Relaxed structures from a DFT study of the etch step (*Ge)2(*GeF)SiF + HF(g) → (*Ge)2SiF2 + *GeHF (HF breaking the Si-Ge dimer bond) on Si0.5Ge0.5(100)-(2×1), with one F on each dimer atom

They can include metastable forms and reference structures, such as a clean host or a free molecule. Learned potentials proposed many of the starting structures, and made any amorphous part.

A slab (F9Ge28H17Si28), relaxed in r2SCAN+rVV10 with the first 32 atoms held:
82
Lattice="11.0667 0 0 0 11.0667 0 0 0 25" pbc="T T F"
H 3.598 0.842 6.015
H 9.121 0.841 6.006
H 4.704 1.916 6.021
H 10.257 1.954 6.036
H 0.807 3.582 6.037
H 6.372 3.599 6.017
H 1.93 4.685 6.029
H 7.483 4.721 6.046
H 9.133 6.326 6.044
H 3.584 6.371 6
H 4.724 7.488 6.036
H 10.237 7.505 6.044
H 0.831 9.102 6.049
H 6.342 9.119 6.042
H 1.928 10.234 6.017
H 7.467 10.225 6.018
Ge 2.767 0 6.959
Ge 8.3 0 6.959
Si 0 2.767 6.959
Ge 5.533 2.767 6.959
Ge 2.767 5.533 6.959
Si 8.3 5.533 6.959
Si 0 8.3 6.959
Si 5.533 8.3 6.959
Si 1.383 1.383 8.343
Ge 6.917 1.383 8.343
Si 4.15 4.15 8.343
Ge 9.683 4.15 8.343
Si 1.383 6.917 8.343
Si 6.917 6.917 8.343
Ge 4.15 9.683 8.343
Ge 9.683 9.683 8.343
Si 2.731 2.801 9.673
Si 0.052 5.513 9.701
Ge 5.55 5.525 9.72
Ge 2.738 8.287 9.742
Si 8.256 8.307 9.687
Si 5.545 11.052 9.721
Ge 0.005 0.027 9.758
Ge 8.321 2.757 9.787
Ge 4.117 1.389 11.008
Ge 9.664 6.903 10.985
Si 1.374 4.125 11.117
Si 6.944 4.178 11.104
Si 1.378 9.685 11.098
Si 9.706 1.388 11.179
Ge 4.171 6.925 11.174
Ge 6.907 9.669 11.164
Ge 5.538 2.785 12.41
Si 8.317 5.568 12.407
Ge 11.02 8.293 12.426
Si 2.762 11.05 12.387
Si 0.028 2.735 12.512
Ge 8.342 0.016 12.605
Ge 2.759 5.501 12.559
Si 5.524 8.297 12.605
Si 1.418 1.307 13.814
Ge 9.664 4.166 13.818
Si 6.952 6.852 13.843
Si 4.118 9.766 13.841
Ge 1.349 6.958 13.91
Si 9.761 9.662 13.92
Ge 6.831 1.397 13.955
Ge 4.197 4.119 13.967
Si 5.002 0.437 15.137
Ge 3.263 2.168 15.093
Ge 7.763 3.323 15.111
Si 6.043 5.098 15.124
Ge 2.262 8.895 15.08
Si 0.491 10.624 15.086
Si 11.054 5.508 15.181
Ge 8.176 8.406 15.209
F 6.899 9.651 15.325
F 0.915 4.562 16.053
F 10.138 6.346 16.186
F 5.722 5.546 16.622
F 0.122 11.034 16.583
F 5.231 0.137 16.681
F 2.809 2.491 16.744
F 8.268 2.981 16.746
H 8.433 8.096 16.674
F 2.698 8.483 16.719
